Relaxed surfaces of AgIn3As2Se2 (P-4m2)

Miller indices refer to the conventional cell with roughly a = 4.3 Å, c = 12.4 Å. A slab's termination, or an adsorbate's site, needn't be the most stable one. Unless it was free, the lattice is the bulk crystal's, which may come from another functional.

A (001) slab (1 Ag, 2 As, 3 In and 2 Se atoms), relaxed in r2SCAN+rVV10 with the first 4 atoms held:
8
Lattice="4.267 0 0 0 4.267 0 0 0 25.1101" pbc="T T F"
In 2.134 2.134 10.272
As 0 2.134 11.794
In 0 0 13.326
As 2.134 0 14.858
Ag 0 0 7.417
Se 2.134 0 8.616
In 2.134 2.134 16.469
Se 0 2.134 17.904
